Relaxed structures from a DFT study of the aqueous equilibrium [Cu(C6H5N3)(H2O)2]⁺ ⇌ [Cu(C6H4N3)(H2O)] + H2O + H⁺; ligand, in any protonation state: benzotriazole

They can include metastable forms and fragments. Learned potentials proposed many of the starting structures.

A dissolved species (6 C, 1 Cu, 9 H, 3 N and 2 O atoms, charge +1, singlet), relaxed in B3LYP-D4 in a continuum of water:
21
pbc="F F F"
Cu 0.549 -1.82 1.204
C -0.263 1.9 -0.37
C -0.688 2.737 -1.414
C -1.052 2.099 -2.591
C -0.997 0.685 -2.733
C -0.577 -0.138 -1.7
C -0.206 0.498 -0.502
N 0.249 0 0.698
N 0.466 0.986 1.527
N 0.167 2.119 0.908
H -0.728 3.821 -1.301
H -1.391 2.699 -3.438
H -1.297 0.242 -3.685
H -0.532 -1.224 -1.799
O 1.196 -1.879 3.366
O 0.709 -3.791 1.044
H 0.277 3.005 1.403
H 1.979 -2.431 3.528
H 1.441 -1 3.697
H 0.471 -4.292 1.842
H 0.227 -4.215 0.315

A dissolved species (6 C, 1 Cu, 7 H, 3 N and 1 O atoms, charge +1, singlet), relaxed in B3LYP-D4 in a continuum of water:
18
pbc="F F F"
Cu -2.249 1.017 1.337
C 0.665 -1.432 -0.151
C 1.827 -1.657 -0.907
C 2.362 -0.544 -1.537
C 1.773 0.746 -1.426
C 0.627 0.965 -0.679
C 0.076 -0.157 -0.035
N -1.031 -0.306 0.771
N -1.146 -1.554 1.14
N -0.148 -2.232 0.6
H 2.274 -2.648 -0.989
H 3.266 -0.657 -2.14
H 2.242 1.583 -1.947
H 0.168 1.951 -0.588
O -3.503 2.332 1.953
H -3.147 3.008 2.556
H -0.069 -3.235 0.779
H -3.987 2.82 1.264

A dissolved species (6 C, 1 Cu, 11 H, 3 N and 3 O atoms, charge +1, singlet), relaxed in B3LYP-D4 in a continuum of water:
24
pbc="F F F"
Cu -0.878 1.656 0.398
C 1.638 -1.633 0.576
C 2.02 -2.91 0.135
C 1.222 -3.475 -0.849
C 0.085 -2.804 -1.38
C -0.288 -1.544 -0.942
C 0.514 -0.96 0.055
N 0.431 0.255 0.702
N 1.409 0.355 1.559
N 2.136 -0.758 1.498
H 2.891 -3.423 0.544
H 1.471 -4.468 -1.232
H -0.504 -3.301 -2.153
H -1.158 -1.021 -1.342
O -1.701 1.895 -1.655
O -2.819 2.023 1.25
O -0.341 3.802 0.563
H 2.95 -0.86 2.104
H -1.02 2.093 -2.317
H -2.328 2.633 -1.721
H -3.081 1.389 1.936
H -2.867 2.891 1.684
H -0.343 4.226 -0.31
H 0.559 3.939 0.898

A dissolved species (6 C, 1 Cu, 11 H, 3 N and 3 O atoms, charge +1, singlet), relaxed in B3LYP-D4 in a continuum of water:
24
pbc="F F F"
Cu 0.283 -1.437 1.373
C 0.277 1.881 -1.131
C -0.062 2.535 -2.326
C -0.741 1.77 -3.264
C -1.073 0.406 -3.032
C -0.736 -0.236 -1.851
C -0.049 0.53 -0.893
N 0.425 0.214 0.36
N 1.002 1.262 0.881
N 0.924 2.262 0.009
H 0.194 3.581 -2.502
H -1.031 2.226 -4.213
H -1.607 -0.143 -3.81
H -0.985 -1.282 -1.662
O -1.62 -1.79 2.514
O 0.81 -3.405 1.604
O 1.391 -0.487 3.28
H 1.327 3.169 0.247
H -1.546 -1.418 3.407
H -2.373 -1.322 2.119
H 1.298 -3.8 0.863
H 0.051 -3.994 1.75
H 2.262 -0.888 3.423
H 1.58 0.367 2.853

A dissolved species (6 C, 1 Cu, 11 H, 3 N and 3 O atoms, charge +1, singlet), relaxed in B3LYP-D4 in a continuum of water:
24
pbc="F F F"
Cu 0.098 1.787 -0.88
C -0.843 -1.82 0.96
C -0.498 -2.969 1.692
C 0.825 -3.053 2.098
C 1.777 -2.04 1.795
C 1.434 -0.908 1.073
C 0.094 -0.812 0.655
N -0.571 0.156 -0.063
N -1.818 -0.196 -0.208
N -1.999 -1.367 0.393
H -1.23 -3.744 1.923
H 1.151 -3.924 2.671
H 2.805 -2.164 2.144
H 2.155 -0.125 0.834
O 0.902 3.659 -0.602
O -2.039 2.239 -1.892
O 1.154 1.644 -2.839
H 0.605 4.13 0.193
H -2.486 1.499 -1.443
H 1.01 0.792 -3.28
H -2.922 -1.801 0.383
H -2.452 3.035 -1.524
H 0.73 4.271 -1.337
H 2.118 1.711 -2.746

A dissolved species with 12 outer waters (6 C, 1 Cu, 33 H, 3 N and 14 O atoms, charge +1, singlet), relaxed in B3LYP-D4 in a continuum of water:
57
pbc="F F F"
Cu -0.357 -0.837 0.141
C -0.828 2.855 -1.644
C -0.934 3.655 -2.796
C -0.905 2.981 -4.007
C -0.777 1.565 -4.085
C -0.674 0.778 -2.95
C -0.703 1.452 -1.715
N -0.62 0.99 -0.424
N -0.685 2.01 0.392
N -0.809 3.125 -0.308
H -1.032 4.739 -2.735
H -0.983 3.551 -4.935
H -0.759 1.093 -5.069
H -0.574 -0.307 -2.999
O 0.388 -0.991 2.2
O -0.272 -2.711 -0.486
H -0.888 4.044 0.206
H 1.371 -1.024 2.08
H 0.197 -0.127 2.637
H -0.084 -3.473 0.12
H -0.837 -3.003 -1.252
O -1.075 5.432 1.096
H -1.764 5.271 1.794
H -0.274 5.684 1.58
O 3.064 -3.646 0.494
H 2.216 -4.051 0.786
H 2.876 -3.328 -0.415
O 3.016 -1.171 1.578
H 3.108 -2.111 1.259
H 3.721 -1.032 2.228
O -1.583 -3.218 -2.751
H -1.813 -4.14 -2.94
H -0.835 -3.003 -3.364
O 0.531 -4.582 1.26
H 0.248 -5.508 1.218
H 0.226 -4.232 2.139
O -0.273 1.53 3.114
H -0.4 1.82 2.176
H 0.51 2.011 3.426
O -2.505 2.639 4.318
H -1.718 2.199 3.914
H -3.217 1.984 4.26
O 0.611 -2.45 -4.224
H 0.968 -3.106 -4.84
H 1.26 -2.41 -3.479
O -0.305 -3.294 3.476
H 0.249 -3.398 4.264
H -0.066 -2.407 3.105
O -3.009 4.958 2.948
H -3.866 4.864 2.506
H -2.867 4.1 3.423
O 2.879 0.096 -0.894
H 2.129 0.709 -0.894
H 2.945 -0.231 0.034
O 2.11 -2.376 -1.907
H 2.398 -1.467 -1.653
H 1.27 -2.5 -1.409

A dissolved species with 12 outer waters (6 C, 1 Cu, 35 H, 3 N and 15 O atoms, charge +1, singlet), relaxed in B3LYP-D4 in a continuum of water:
60
pbc="F F F"
Cu -0.615 0.213 -0.045
C 1.779 -3.145 0.503
C 2.563 -4.197 -0.003
C 2.623 -4.301 -1.384
C 1.929 -3.402 -2.241
C 1.155 -2.367 -1.742
C 1.092 -2.247 -0.341
N 0.436 -1.35 0.469
N 0.684 -1.656 1.714
N 1.477 -2.718 1.761
H 3.091 -4.887 0.656
H 3.218 -5.1 -1.833
H 2.012 -3.537 -3.322
H 0.615 -1.678 -2.39
O -2.195 0.641 -1.382
O -1.602 1.233 1.764
O 0.615 1.986 -0.671
H 1.764 -3.09 2.702
H -1.949 1.444 -1.896
H -2.981 0.883 -0.832
H -1.337 0.721 2.561
H -1.066 2.061 1.815
H 0.083 2.408 -1.383
H 1.379 1.582 -1.154
O 0.24 3.246 1.716
H 0.524 2.915 0.832
H 0.063 4.211 1.621
O -1.651 -1.096 -3.504
H -1.965 -0.594 -2.722
H -2.366 -1.001 -4.174
O 0.364 0.598 -4.127
H -0.341 -0.089 -3.967
H 0.566 0.558 -5.073
O -0.964 2.612 -2.842
H -1.235 3.395 -3.342
H -0.488 2.017 -3.473
O 2.056 -3.559 4.304
H 1.485 -2.991 4.884
H 2.966 -3.375 4.584
O 2.442 0.78 -2.306
H 2.698 -0.103 -1.997
H 1.754 0.618 -2.996
O 1.355 1.995 3.879
H 1.31 2.58 4.649
H 0.997 2.527 3.126
O -0.347 -0.167 3.856
H 0.047 -0.714 3.134
H 0.274 0.598 3.948
O -3.607 -0.848 -5.471
H -4.463 -1.222 -5.21
H -3.803 0.078 -5.682
O 0.436 -1.943 5.802
H 0.082 -1.281 5.156
H -0.344 -2.404 6.147
O -0.315 5.949 1.562
H 0.329 6.456 1.042
H -1.165 6.121 1.127
O -4.033 1.225 0.538
H -4.43 2.11 0.529
H -3.24 1.302 1.123

A dissolved species (6 C, 1 Cu, 6 H, 3 N and 1 O atoms, singlet), relaxed in B3LYP-D4 in a continuum of water:
17
pbc="F F F"
Cu 1.839 -1.737 -1.799
C -0.194 1.314 0.02
C -1.081 1.802 0.994
C -1.618 0.855 1.851
C -1.293 -0.526 1.753
C -0.417 -1.005 0.792
C 0.135 -0.052 -0.084
N 1.02 -0.171 -1.134
N 1.241 1.006 -1.656
N 0.528 1.896 -0.982
H -1.327 2.862 1.065
H -2.315 1.175 2.629
H -1.749 -1.225 2.458
H -0.161 -2.062 0.709
O 2.704 -3.245 -2.404
H 2.112 -3.77 -2.962
H 0.574 2.88 -1.249

A dissolved species (6 C, 1 Cu, 6 H, 3 N and 1 O atoms, singlet), relaxed in B3LYP-D4 in a continuum of water:
17
pbc="F F F"
Cu 0.867 0.633 2.521
C -0.064 0.934 -1.42
C -0.556 0.392 -2.626
C -0.977 -0.93 -2.601
C -0.917 -1.708 -1.411
C -0.435 -1.187 -0.22
C -0.007 0.156 -0.242
N 0.511 0.979 0.72
N 0.749 2.178 0.154
N 0.418 2.18 -1.114
H -0.601 0.991 -3.538
H -1.365 -1.39 -3.513
H -1.26 -2.745 -1.444
H -0.388 -1.784 0.694
O 1.214 0.234 4.369
H 0.676 0.729 5.012
H 2.136 0.339 4.66

A dissolved species (6 C, 1 Cu, 6 H, 3 N and 1 O atoms, singlet), relaxed in B3LYP-D4 in a continuum of water:
17
pbc="F F F"
Cu -0.186 -0.788 2.972
C -0.081 1.152 -0.625
C 0.033 1.149 -2.025
C 0.192 -0.095 -2.616
C 0.238 -1.295 -1.854
C 0.128 -1.288 -0.473
C -0.036 -0.032 0.137
N -0.177 0.338 1.457
N -0.303 1.635 1.539
N -0.247 2.132 0.312
H -0.003 2.072 -2.605
H 0.283 -0.16 -3.703
H 0.363 -2.245 -2.378
H 0.162 -2.204 0.12
O -0.231 -1.954 4.395
H 0.192 -1.555 5.17
H -0.329 3.14 0.176

A dissolved species (6 C, 1 Cu, 6 H, 3 N and 1 O atoms, singlet), relaxed in B3LYP-D4 in a continuum of water:
17
pbc="F F F"
Cu -1.261 -2.147 1.138
C 1.533 0.68 0.313
C 1.985 1.805 -0.409
C 1.13 2.326 -1.369
C -0.149 1.754 -1.618
C -0.605 0.649 -0.915
C 0.261 0.116 0.061
N 0.148 -0.94 0.922
N 1.281 -1.007 1.647
N 2.12 -0.058 1.307
H 2.967 2.242 -0.216
H 1.44 3.197 -1.952
H -0.786 2.202 -2.385
H -1.586 0.209 -1.105
O -2.738 -3.366 1.305
H -3.201 -3.363 2.16
H -2.539 -4.3 1.116

A dissolved species (6 C, 1 Cu, 6 H, 3 N and 1 O atoms, singlet), relaxed in B3LYP-D4 in a continuum of water:
17
pbc="F F F"
Cu -0.147 -3.26 -0.223
C -0.521 0.664 -0.463
C -1.003 1.923 -0.895
C -0.443 3.045 -0.312
C 0.576 2.947 0.683
C 1.057 1.724 1.116
C 0.494 0.567 0.528
N 0.743 -0.753 0.73
N -0.08 -1.394 -0.097
N -0.856 -0.599 -0.832
H -1.783 1.999 -1.656
H -0.785 4.038 -0.615
H 0.982 3.868 1.11
H 1.836 1.65 1.877
O -0.269 -5.172 -0.363
H -0.092 -5.666 0.456
H 0.291 -5.583 -1.045

A dissolved species with 12 outer waters (6 C, 1 Cu, 30 H, 3 N and 13 O atoms, singlet), relaxed in B3LYP-D4 in a continuum of water:
53
pbc="F F F"
Cu -0.16 -1.983 1.92
C -1.551 -2.386 -1.903
C -2.188 -3.079 -2.956
C -2.699 -4.332 -2.662
C -2.589 -4.9 -1.359
C -1.967 -4.232 -0.318
C -1.445 -2.955 -0.61
N -0.786 -2.036 0.151
N -0.511 -0.983 -0.63
N -0.952 -1.161 -1.854
H -2.269 -2.641 -3.953
H -3.2 -4.906 -3.444
H -3.011 -5.893 -1.184
H -1.882 -4.665 0.681
O 0.677 -1.736 3.617
H 0.213 -0.994 4.116
H 1.568 -1.333 3.396
O 3.63 0.401 -2.027
H 3.028 1.019 -2.514
H 3.695 -0.385 -2.59
O -2.542 0.684 3.02
H -2.098 0.942 2.171
H -2.917 -0.194 2.847
O 1.661 1.993 3.768
H 2.083 2.702 4.276
H 1.517 2.358 2.861
O 1.254 2.492 1.126
H 1.23 3.118 0.359
H 1.647 1.659 0.765
O 1.88 2.179 -3.143
H 2.135 2.557 -3.998
H 0.995 1.756 -3.292
O 2.855 -0.39 2.841
H 2.644 -0.287 1.885
H 2.579 0.466 3.237
O -1.615 3.005 -1.57
H -1.608 2.476 -0.74
H -1.341 2.359 -2.26
O 0.972 3.997 -1.168
H 1.416 3.446 -1.849
H 0.019 3.774 -1.3
O -0.42 0.393 4.751
H -1.204 0.538 4.165
H 0.254 1.041 4.446
O -1.258 1.44 0.736
H -0.977 0.625 0.262
H -0.399 1.865 0.983
O 2.086 0.059 0.195
H 1.218 -0.257 -0.138
H 2.672 0.121 -0.6
O -0.608 1.084 -3.366
H -0.75 0.21 -2.891
H -0.981 0.97 -4.253

A dissolved species with 12 outer waters (6 C, 1 Cu, 30 H, 3 N and 13 O atoms, singlet), relaxed in B3LYP-D4 in a continuum of water:
53
pbc="F F F"
Cu 0.17 -0.545 0.136
C -0.93 3.083 -0.987
C -1.758 4.092 -1.528
C -1.209 5.358 -1.638
C 0.127 5.638 -1.225
C 0.948 4.659 -0.692
C 0.4 3.363 -0.574
N 0.927 2.201 -0.101
N -0.026 1.292 -0.22
N -1.155 1.764 -0.748
H -2.781 3.877 -1.843
H -1.811 6.171 -2.051
H 0.507 6.657 -1.336
H 1.971 4.873 -0.375
O 0.235 -2.457 0.194
H 1.062 -2.848 0.603
H 0.184 -2.74 -0.764
O -2.276 -0.475 2.73
H -2.87 -0.375 3.489
H -2.707 0.028 1.983
O 3.171 -0.921 -1.809
H 3.184 -0.279 -1.047
H 2.232 -1.051 -2.015
O 2.459 -3.31 1.315
H 3.14 -3.363 0.588
H 2.474 -4.163 1.774
O -1.927 -0.631 -2.401
H -2.601 -1.055 -1.822
H -1.713 0.21 -1.948
O -0.165 -2.753 -2.422
H -0.733 -1.943 -2.487
H 0.617 -2.562 -2.963
O -2.269 -2.915 1.391
H -2.293 -2.117 1.969
H -1.368 -2.889 1.004
O -3.704 -1.8 -0.628
H -4.504 -2.297 -0.85
H -3.236 -2.313 0.084
O 4.197 -3.197 -0.726
H 4.106 -3.916 -1.37
H 3.83 -2.392 -1.18
O 2.658 -0.759 2.479
H 2.546 -1.679 2.159
H 1.766 -0.455 2.765
O 3.304 0.791 0.288
H 3.095 0.245 1.085
H 2.523 1.395 0.19
O -3.414 0.701 0.583
H -2.671 1.083 0.055
H -3.65 -0.127 0.11
O 0.277 0.369 3.342
H -0.637 0.066 3.121
H 0.297 0.411 4.31

A dissolved species with 12 outer waters (6 C, 1 Cu, 32 H, 3 N and 14 O atoms, singlet), relaxed in B3LYP-D4 in a continuum of water:
56
pbc="F F F"
Cu 2.187 -1.144 -1.237
C -0.151 -0.107 -4.433
C -0.489 -0.105 -5.803
C 0.401 -0.716 -6.67
C 1.604 -1.323 -6.205
C 1.947 -1.333 -4.863
C 1.046 -0.711 -3.975
N 1.061 -0.538 -2.622
N -0.052 0.127 -2.288
N -0.793 0.397 -3.338
H -1.411 0.361 -6.157
H 0.182 -0.739 -7.741
H 2.27 -1.792 -6.933
H 2.868 -1.797 -4.504
O 3.268 -1.752 0.222
H 3.234 -1.078 0.957
H 2.89 -2.585 0.631
O 0.079 -0.282 0.459
H 0.575 0.49 0.798
H -0.179 -0.037 -0.46
O -0.124 2.164 3.594
H 0.181 1.285 3.892
H -1.014 1.994 3.202
O 1.859 -3.25 4.02
H 1.463 -2.347 4.081
H 1.234 -3.832 4.478
O 2.241 -3.916 1.394
H 2.061 -3.688 2.343
H 1.372 -4.121 1.015
O 0.856 -0.659 3.948
H 1.552 -0.423 3.294
H 0.046 -0.855 3.424
O -1.491 -1.03 2.446
H -0.982 -0.839 1.61
H -1.911 -1.893 2.318
O -3.172 1.466 -2.427
H -3.777 0.717 -2.319
H -2.347 1.077 -2.831
O 1.496 2.109 1.359
H 1.071 2.48 0.545
H 0.879 2.266 2.115
O -2.379 2.817 -0.132
H -2.464 2.286 0.693
H -2.731 2.263 -0.868
O 2.97 0.032 2.194
H 2.544 0.846 1.82
H 3.759 0.336 2.669
O -2.517 1.537 2.338
H -2.352 0.569 2.393
H -3.347 1.708 2.841
O 0.228 2.88 -0.936
H 0.273 2.039 -1.426
H -0.714 2.908 -0.621
O -4.836 2.15 3.723
H -4.833 1.833 4.64
H -5.63 1.753 3.332
